Triclinic Cs2V2TeSSe4 from first principles

This crystal was derived from CsVSSe2 (P-1; itself a constructed crystal) by replacing 50% of the S by Te in an ordered pattern.

Method
r2SCAN: meta-GGA DFT (our DFT code), gave the structure
PBEsol: plane-wave DFT (our DFT code), relaxed for itself
MACE-MPA-0: machine-learned potential, relaxed for itself

Computing times, on virtual CPUs of a shared AMD EPYC server
Method | k-points | One run
r2SCAN (our DFT code) | 6×6×5 | 4.9 min on 2 CPUs
PBEsol (our DFT code) | 6×6×5 | 4.5 min on 1 CPU
rSCAN (VASP) | 6×6×5 | not given
HSE06 (our DFT code) | 6×6×5 | 2.4 min on 12 CPUs
HISS (our DFT code) | 6×6×5 | 2 min on 12 CPUs
HSE06 (VASP) | 3×3×3 | not given
MACE-MPA-0 | n/a | under 1 s on 1 CPU
One run is the wall time to compute the 10-atom cell from scratch, at fixed geometry with those k-points, plus any analysis of its bands, orbitals and charges, which differs between methods.

The formation energy's elemental references include the S8 molecule.

Structure
The crystal is triclinic (P1). Its primitive cell in extended XYZ format, in Å:
10
Lattice="6.1706 0.1131 0.7258 -2.1317 7.0956 -0.5967 -0.7165 -4.0929 7.4466" pbc="T T T"
Te -0.247 -0.844 5.329
S 3.447 4.12 2.472
V -1.149 4.612 3.212
V 4.341 -1.538 4.205
Se -0.806 2.358 3.969
Se 4.08 0.746 3.406
Se 0.43 5.35 1.67
Se 2.814 -2.399 5.748
Cs 1.301 1.606 1.258
Cs 2.402 1.568 6.609

Properties
Formation energy (eV/atom): r2SCAN gives −0.969, PBEsol gives −0.818, MACE-MPA-0 gives −0.845
Volume per atom (Å³): r2SCAN gives 32.28, PBEsol gives 30.16, MACE-MPA-0 gives 33.80
Bulk modulus (GPa): PBEsol gives 15, MACE-MPA-0 gives 10
Shear modulus (GPa): PBEsol gives 8, MACE-MPA-0 gives 5

It has no band gap in r2SCAN. VdW-DF2 in the program VASP has no result, as its relaxation didn't settle in 14 steps.

Stability
At 0 K, r2SCAN finds no imaginary vibration at the zone centre. Its r2SCAN energy of mixing from CsVSSe2 and CsVTeSe2 in the P-1 structure is +25 meV/atom.